Relaxed structures: Pm-3m BaZrO3(110) on I-43d Sc4C3(110)

3 cells of BaZrO3(110) on 2 of Sc4C3(110), with [1-11] along [001]; the film is strained by −1.0% and −1.0% in the plane and +0.8% along its normal. The learned potential PET-MAD placed the film on the substrate, for up to three pairs of terminations. DFT then relaxed up to 6 Å on each side of the interface, with the rest of the substrate held and the rest of the film rigid, and the same atoms of each slab alone.

The interface (21 Ba, 54 C, 63 O, 72 Sc and 21 Zr atoms), relaxed in r2SCAN+rVV10:
231
Lattice="4.1534 5.8738 0 -8.3068 5.8738 0 0 0 57.6" pbc="T T F"
Sc -2.844 3.033 6.7
Sc -4.921 8.907 6.7
Sc -5.584 5.035 7.06
Sc 0.646 5.035 7.06
C -0.816 3.442 7.182
C -2.892 9.315 7.182
C -5.887 7.149 7.839
C 0.343 7.149 7.839
C -3.681 4.554 8.235
C 2.549 4.554 8.235
Sc -8.104 6.019 8.478
Sc -1.874 6.019 8.478
Sc 1.414 2.843 9.067
Sc -0.663 8.717 9.067
Sc -1.598 3.063 9.168
Sc -3.675 8.937 9.168
Sc -4.972 6.176 9.62
Sc 1.259 6.176 9.62
C -6.831 4.885 9.948
C -0.601 4.885 9.948
C -0.565 1.365 10.263
C -2.642 7.239 10.263
C -5.715 8.434 11.004
C 0.515 8.434 11.004
Sc -2.888 4.703 11.171
Sc -4.965 10.576 11.171
Sc -7.077 6.736 11.613
Sc -0.847 6.736 11.613
Sc 0.237 3.838 11.683
Sc -1.839 9.712 11.683
Sc -1.868 1.763 12.155
Sc -3.945 7.637 12.155
C -4.673 5.507 12.28
C 1.558 5.507 12.28
C -1.557 4.405 12.916
C -3.634 10.279 12.916
C 0.519 1.836 13.551
C -1.557 7.709 13.551
Sc -3.945 3.232 13.677
Sc 2.285 3.232 13.677
Sc -5.817 5.874 14.187
Sc -2.702 5.874 14.187
Sc 0.413 5.874 14.187
Sc 3.528 5.874 14.187
Sc -0.83 3.232 14.698
Sc -2.906 9.106 14.698
C -2.596 1.836 14.823
C -4.673 7.709 14.823
C -4.673 4.405 15.459
C 1.558 4.405 15.459
C -7.788 5.507 16.095
C -1.558 5.507 16.095
Sc 1.247 1.763 16.22
Sc -0.83 7.637 16.22
Sc -2.906 3.816 16.731
Sc -3.945 6.753 16.731
Sc 2.285 6.753 16.731
Sc -4.983 9.689 16.731
Sc -6.022 4.7 17.241
Sc 0.208 4.7 17.241
C -0.519 2.57 17.367
C -2.596 8.444 17.367
C -5.711 7.342 18.002
C 0.519 7.342 18.002
C -3.634 4.772 18.638
C 2.596 4.772 18.638
Sc 0.209 0.295 18.763
Sc -1.868 6.169 18.763
Sc -1.664 2.937 19.274
Sc 1.451 2.937 19.274
Sc -3.741 8.811 19.274
Sc -0.625 8.811 19.274
Sc -4.983 6.169 19.785
Sc 1.247 6.169 19.785
C -6.749 4.772 19.91
C -0.519 4.772 19.91
C -0.519 1.468 20.546
C -2.596 7.342 20.546
C -3.634 2.57 21.182
C -5.711 8.444 21.182
Sc -2.906 4.7 21.307
Sc 3.324 4.7 21.307
Sc 0.208 3.816 21.818
Sc -7.06 6.753 21.818
Sc -0.83 6.753 21.818
Sc -1.868 9.689 21.818
Sc -1.868 1.763 22.328
Sc -3.945 7.637 22.328
C -4.673 5.507 22.453
C 1.558 5.507 22.453
C -1.557 4.405 23.089
C -3.634 10.279 23.089
C 0.519 1.836 23.725
C -1.557 7.709 23.725
Sc -3.939 3.244 23.819
Sc 2.264 3.224 23.918
Sc -2.672 5.868 24.342
Sc 3.522 5.89 24.338
Sc -5.834 5.86 24.379
Sc 0.416 5.852 24.402
Sc -2.964 9.125 24.822
Sc -0.778 3.207 24.9
C -2.623 1.861 25.012
C -4.668 7.682 24.981
C -4.634 4.38 25.693
C 1.548 4.425 25.721
C -3.502 11.273 26.044
C -1.482 5.535 26.226
Sc -0.852 7.703 26.26
Sc -7.053 7.535 26.525
Sc -2.828 3.731 26.777
Sc -3.938 6.674 26.83
Sc -4.882 9.854 26.879
Sc 2.166 6.736 26.965
C -0.598 2.523 27.437
Sc -6.08 4.593 27.427
Sc 0.14 4.593 27.655
C -2.857 8.372 27.691
C 0.559 7.866 28.048
C -5.818 6.709 28.167
C 3.021 4.715 28.941
Sc -1.318 7.129 28.953
Sc -1.773 2.799 29.24
Sc -4.78 8.403 29.194
Sc -7.952 6.264 29.296
C -1.212 4.879 29.774
O -0.861 1.609 30.57
O -1.289 7.719 30.842
O -5.254 7.88 31.031
O -7.346 5.695 31.396
Zr -1.279 5.848 31.7
Ba 0.844 3.192 31.812
Zr 2.923 5.97 31.939
O 0.932 5.949 32.032
Zr -5.369 6.125 32.006
Ba -3.413 2.963 32.067
O -3.381 5.829 32.052
Ba -3.16 8.892 32.134
O -5.423 4.438 33.346
O -1.203 4.374 33.334
O 3.055 4.403 33.306
O -1.047 1.437 33.434
O -5.521 7.253 33.627
O -1.219 7.35 33.565
O -3.266 3.001 34.87
Zr -1.183 3.027 34.898
Ba -3.247 5.933 34.896
Ba 0.805 5.962 34.882
Zr -5.377 8.893 34.947
O -3.303 8.878 34.945
Zr -1.21 8.856 34.924
O 0.876 3.093 34.96
Ba -7.441 5.931 35.026
O -1.206 1.546 36.419
O -5.359 4.483 36.419
O -1.206 4.483 36.419
O 2.947 4.483 36.419
O -5.359 7.42 36.419
O -1.206 7.42 36.419
Ba -3.283 3.015 37.913
Ba 0.871 3.015 37.913
O -7.436 5.952 37.913
Zr -5.359 5.952 37.913
O -3.283 5.952 37.913
Zr -1.206 5.952 37.913
O 0.871 5.952 37.913
Zr 2.947 5.952 37.913
Ba -3.283 8.889 37.913
O -1.206 1.546 39.407
O -5.359 4.483 39.407
O -1.206 4.483 39.407
O 2.947 4.483 39.407
O -5.359 7.42 39.407
O -1.206 7.42 39.407
O -3.283 3.015 40.902
Zr -1.206 3.015 40.902
O 0.871 3.015 40.902
Ba -7.436 5.952 40.902
Ba -3.283 5.952 40.902
Ba 0.871 5.952 40.902
Zr -5.359 8.889 40.902
O -3.283 8.889 40.902
Zr -1.206 8.889 40.902
O -1.206 1.546 42.396
O -5.359 4.483 42.396
O -1.206 4.483 42.396
O 2.947 4.483 42.396
O -5.359 7.42 42.396
O -1.206 7.42 42.396
Ba -3.283 3.015 43.89
Ba 0.871 3.015 43.89
O -7.436 5.952 43.89
Zr -5.359 5.952 43.89
O -3.283 5.952 43.89
Zr -1.206 5.952 43.89
O 0.871 5.952 43.89
Zr 2.947 5.952 43.89
Ba -3.283 8.889 43.89
O -1.206 1.546 45.384
O -5.359 4.483 45.384
O -1.206 4.483 45.384
O 2.947 4.483 45.384
O -5.359 7.42 45.384
O -1.206 7.42 45.384
Ba -7.434 5.958 46.842
Ba -3.28 5.958 46.842
Ba 0.873 5.958 46.842
O -3.281 2.991 46.89
O 0.872 2.991 46.89
Zr -1.203 3.051 46.892
Zr -5.357 8.925 46.892
O -3.281 8.865 46.89
Zr -1.203 8.925 46.892
O -1.207 1.37 48.206
O -5.361 7.244 48.206
O -1.207 7.244 48.206
O -5.359 4.366 48.485
O -1.205 4.366 48.485
O 2.948 4.366 48.485
Ba -3.279 3.072 49.902
Ba 0.874 3.072 49.902
Zr -5.357 6.175 49.857
Zr -1.204 6.175 49.857
Zr 2.95 6.175 49.857
Ba -3.279 8.946 49.902
O -7.434 5.769 50.015
O -3.281 5.769 50.015
O 0.872 5.769 50.015
O -1.206 1.903 50.919
O -5.359 7.776 50.919
O -1.206 7.776 50.919

The strained slab of Pm-3m BaZrO3(110) alone (21 Ba, 63 O and 21 Zr atoms), relaxed in r2SCAN+rVV10:
105
Lattice="4.1534 5.8738 0 -8.3068 5.8738 0 0 0 33.6" pbc="T T F"
O -1.196 1.869 6.787
O -5.349 7.743 6.787
O -1.196 7.743 6.787
O -7.426 5.751 7.696
O -3.273 5.751 7.695
O 0.881 5.751 7.695
Ba -3.273 3.051 7.783
Ba 0.881 3.051 7.783
Ba -3.273 8.925 7.783
Zr -5.349 6.147 7.854
Zr -1.196 6.147 7.854
Zr 2.957 6.147 7.854
O -5.35 4.349 9.214
O -1.196 4.349 9.214
O 2.957 4.349 9.214
O -1.197 1.352 9.504
O -5.35 7.226 9.504
O -1.197 7.226 9.504
O -3.273 2.979 10.816
Zr -1.197 3.032 10.809
O 0.88 2.979 10.816
Zr -5.35 8.906 10.809
O -3.273 8.853 10.816
Zr -1.197 8.906 10.809
Ba -7.427 5.941 10.86
Ba -3.273 5.941 10.86
Ba 0.88 5.941 10.86
O -1.197 1.531 12.318
O -5.35 4.468 12.318
O -1.197 4.468 12.318
O 2.956 4.468 12.318
O -5.35 7.405 12.318
O -1.197 7.405 12.318
Ba -3.274 3 13.812
Ba 0.88 3 13.812
O -7.427 5.936 13.812
Zr -5.35 5.936 13.812
O -3.274 5.936 13.812
Zr -1.197 5.936 13.812
O 0.88 5.936 13.812
Zr 2.956 5.936 13.812
Ba -3.274 8.873 13.812
O -1.197 1.531 15.306
O -5.35 4.468 15.306
O -1.197 4.468 15.306
O 2.956 4.468 15.306
O -5.35 7.405 15.306
O -1.197 7.405 15.306
O -3.274 3 16.8
Zr -1.197 3 16.8
O 0.88 3 16.8
Ba -7.427 5.936 16.8
Ba -3.274 5.936 16.8
Ba 0.88 5.936 16.8
Zr -5.35 8.873 16.8
O -3.274 8.873 16.8
Zr -1.197 8.873 16.8
O -1.197 1.531 18.294
O -5.35 4.468 18.294
O -1.197 4.468 18.294
O 2.956 4.468 18.294
O -5.35 7.405 18.294
O -1.197 7.405 18.294
Ba -3.274 3 19.788
Ba 0.88 3 19.788
O -7.427 5.936 19.788
Zr -5.35 5.936 19.788
O -3.274 5.936 19.788
Zr -1.197 5.936 19.788
O 0.88 5.936 19.788
Zr 2.956 5.936 19.788
Ba -3.274 8.873 19.788
O -1.197 1.531 21.282
O -5.35 4.468 21.282
O -1.197 4.468 21.282
O 2.956 4.468 21.282
O -5.35 7.405 21.282
O -1.197 7.405 21.282
Ba -7.425 5.943 22.741
Ba -3.271 5.943 22.741
Ba 0.882 5.943 22.741
O -3.272 2.976 22.788
Zr -1.194 3.036 22.791
O 0.881 2.976 22.788
O -3.272 8.849 22.788
Zr -5.348 8.91 22.791
Zr -1.194 8.91 22.791
O -1.198 1.355 24.104
O -5.352 7.229 24.104
O -1.198 7.229 24.104
O -5.349 4.351 24.384
O -1.196 4.351 24.384
O 2.957 4.351 24.384
Ba -3.27 3.057 25.8
Ba 0.883 3.057 25.8
Zr -5.348 6.159 25.756
Zr -1.194 6.159 25.756
Zr 2.959 6.159 25.756
Ba -3.27 8.931 25.8
O -7.426 5.753 25.914
O -3.272 5.753 25.914
O 0.881 5.753 25.914
O -1.197 1.887 26.817
O -5.35 7.761 26.817
O -1.197 7.761 26.817

The interface (21 Ba, 54 C, 63 O, 72 Sc and 21 Zr atoms), relaxed in r2SCAN+rVV10:
231
Lattice="4.1534 5.8738 0 -8.3068 5.8738 0 0 0 57.6" pbc="T T F"
Sc 1.478 2.599 6.516
Sc -0.599 8.473 6.516
Sc -4.032 6.428 6.811
Sc 2.198 6.428 6.811
C -0.371 1.999 7.244
C -2.448 7.873 7.244
C -5.685 7.377 7.915
C 0.545 7.377 7.915
C -3.569 4.795 8.329
C 2.661 4.795 8.329
Sc -7.935 6.173 8.57
Sc -1.705 6.173 8.57
Sc -1.645 2.975 8.808
Sc -3.722 8.849 8.808
Sc 1.463 3.024 9.216
Sc -0.614 8.898 9.216
Sc -4.977 6.101 9.614
Sc 1.253 6.101 9.614
C -0.537 4.737 9.835
C -2.614 10.611 9.835
C -0.528 1.443 10.355
C -2.604 7.316 10.355
C -3.681 2.607 11.072
Sc -2.845 4.689 11.11
C -5.758 8.481 11.072
Sc -4.922 10.563 11.11
Sc -7.071 6.737 11.629
Sc -0.841 6.737 11.629
Sc 0.209 3.796 11.671
Sc -1.867 9.669 11.671
Sc -1.868 1.763 12.134
Sc -3.945 7.637 12.134
C -4.673 5.507 12.259
C 1.558 5.507 12.259
C -1.557 4.405 12.895
C -3.634 10.279 12.895
C 0.519 1.836 13.53
C -1.557 7.709 13.53
Sc -3.945 3.232 13.655
Sc 2.285 3.232 13.655
Sc -5.817 5.874 14.166
Sc -2.702 5.874 14.166
Sc 0.413 5.874 14.166
Sc 3.528 5.874 14.166
Sc -0.83 3.232 14.677
Sc -2.906 9.106 14.677
C -2.596 1.836 14.802
C -4.673 7.709 14.802
C -4.673 4.405 15.438
C 1.558 4.405 15.438
C -7.788 5.507 16.074
C -1.558 5.507 16.074
Sc 1.247 1.763 16.199
Sc -0.83 7.637 16.199
Sc -2.906 3.816 16.71
Sc -3.945 6.753 16.71
Sc 2.285 6.753 16.71
Sc -4.983 9.689 16.71
Sc -6.022 4.7 17.22
Sc 0.208 4.7 17.22
C -0.519 2.57 17.345
C -2.596 8.444 17.345
C -5.711 7.342 17.981
C 0.519 7.342 17.981
C -3.634 4.772 18.617
C 2.596 4.772 18.617
Sc 0.209 0.295 18.742
Sc -1.868 6.169 18.742
Sc -1.664 2.937 19.253
Sc 1.451 2.937 19.253
Sc -3.741 8.811 19.253
Sc -0.625 8.811 19.253
Sc -4.983 6.169 19.764
Sc 1.247 6.169 19.764
C -6.749 4.772 19.889
C -0.519 4.772 19.889
C -0.519 1.468 20.525
C -2.596 7.342 20.525
C -3.634 2.57 21.161
C -5.711 8.444 21.161
Sc -2.906 4.7 21.286
Sc 3.324 4.7 21.286
Sc 0.208 3.816 21.796
Sc -7.06 6.753 21.796
Sc -0.83 6.753 21.796
Sc -1.868 9.689 21.796
Sc -1.868 1.763 22.307
Sc -3.945 7.637 22.307
C -4.673 5.507 22.432
C 1.558 5.507 22.432
C -1.557 4.405 23.068
C -3.634 10.279 23.068
C 0.519 1.836 23.704
C -1.557 7.709 23.704
Sc -3.95 3.246 23.828
Sc 2.262 3.227 23.919
Sc -2.742 5.835 24.313
Sc 0.404 5.801 24.313
Sc 3.553 5.866 24.263
Sc -5.816 5.881 24.355
C 1.589 7.647 24.82
Sc -2.937 9.142 24.838
Sc -0.923 3.281 24.873
C -4.661 7.712 24.934
C -4.613 4.448 25.639
C 1.55 4.42 25.806
C -3.672 11.358 26.148
C -1.636 5.409 26.187
Sc -0.884 7.596 26.15
Sc 1.142 1.767 26.437
Sc 2.282 6.689 26.595
Sc -3.843 6.763 26.782
Sc -4.821 9.576 27.02
Sc -3.014 3.746 27.267
C -2.613 8.553 27.253
Sc -6.054 4.806 27.361
Sc 0.017 4.869 27.529
C -0.602 2.554 27.81
C 0.468 7.257 27.87
C -5.583 7.457 28.014
C -4.515 4.414 29.037
Sc -1.328 8.193 28.961
Sc 1.333 2.694 29.244
Sc 2.119 7.117 29.226
Sc -4.587 6.463 29.756
C 1.807 4.845 29.982
O -2.624 7.394 30.557
O -6.379 7.442 30.83
O -2.353 1.87 31.064
Zr 1.694 5.859 31.889
O -4.5 5.861 31.978
Ba -4.532 9.064 32.05
Ba -0.23 8.969 32.067
Ba -0.398 3.046 32.212
O -0.414 5.916 32.206
Zr -2.407 6.135 32.166
O 3.862 5.923 32.288
Zr -6.6 6.076 32.294
O -2.483 4.429 33.431
O -2.345 10.229 33.446
O 1.741 4.38 33.503
O -2.488 7.4 33.662
O -6.487 7.342 33.771
O 1.708 7.365 33.78
Zr -2.436 3.04 35.062
O -0.338 3.096 35.072
Zr 1.742 3.108 35.12
Ba -0.297 6.019 35.064
Ba 3.716 6.041 35.097
O -4.486 8.99 35.125
Zr -2.418 8.975 35.121
O -0.359 8.973 35.15
Ba -4.459 6.005 35.183
O -2.421 4.556 36.598
O 1.733 4.556 36.598
O -6.574 7.493 36.598
O -2.421 7.493 36.598
O 1.733 7.493 36.598
O -2.421 10.43 36.598
Ba -0.344 3.087 38.093
Zr -6.574 6.024 38.093
O -4.497 6.024 38.093
Zr -2.421 6.024 38.093
O -0.344 6.024 38.093
Zr 1.733 6.024 38.093
O 3.809 6.024 38.093
Ba -4.497 8.961 38.093
Ba -0.344 8.961 38.093
O -2.421 4.556 39.587
O 1.733 4.556 39.587
O -6.574 7.493 39.587
O -2.421 7.493 39.587
O 1.733 7.493 39.587
O -2.421 10.43 39.587
Zr -2.421 3.087 41.081
O -0.344 3.087 41.081
Zr 1.733 3.087 41.081
Ba -4.497 6.024 41.081
Ba -0.344 6.024 41.081
Ba 3.809 6.024 41.081
O -4.497 8.961 41.081
Zr -2.421 8.961 41.081
O -0.344 8.961 41.081
O -2.421 4.556 42.575
O 1.733 4.556 42.575
O -6.574 7.493 42.575
O -2.421 7.493 42.575
O 1.733 7.493 42.575
O -2.421 10.43 42.575
Ba -0.344 3.087 44.069
Zr -6.574 6.024 44.069
O -4.497 6.024 44.069
Zr -2.421 6.024 44.069
O -0.344 6.024 44.069
Zr 1.733 6.024 44.069
O 3.809 6.024 44.069
Ba -4.497 8.961 44.069
Ba -0.344 8.961 44.069
O -2.421 4.556 45.563
O 1.733 4.556 45.563
O -6.574 7.493 45.563
O -2.421 7.493 45.563
O 1.733 7.493 45.563
O -2.421 10.43 45.563
Ba -4.495 6.031 47.022
Ba -0.342 6.031 47.022
Ba 3.812 6.031 47.022
Zr -2.418 3.124 47.072
O -0.343 3.064 47.069
Zr 1.735 3.124 47.072
O -4.496 8.937 47.069
O -0.343 8.937 47.069
Zr -2.418 8.998 47.072
O -6.575 7.317 48.385
O -2.422 7.317 48.385
O 1.731 7.317 48.385
O -2.42 4.439 48.664
O 1.734 4.439 48.664
O -2.42 10.313 48.664
Zr -6.572 6.247 50.037
Zr -2.418 6.247 50.037
Zr 1.735 6.247 50.037
Ba -0.34 3.145 50.081
Ba -4.494 9.019 50.081
Ba -0.34 9.019 50.081
O -4.496 5.841 50.195
O -0.342 5.841 50.195
O 3.811 5.841 50.195
O -2.42 1.975 51.098
O -6.574 7.849 51.098
O -2.42 7.849 51.098
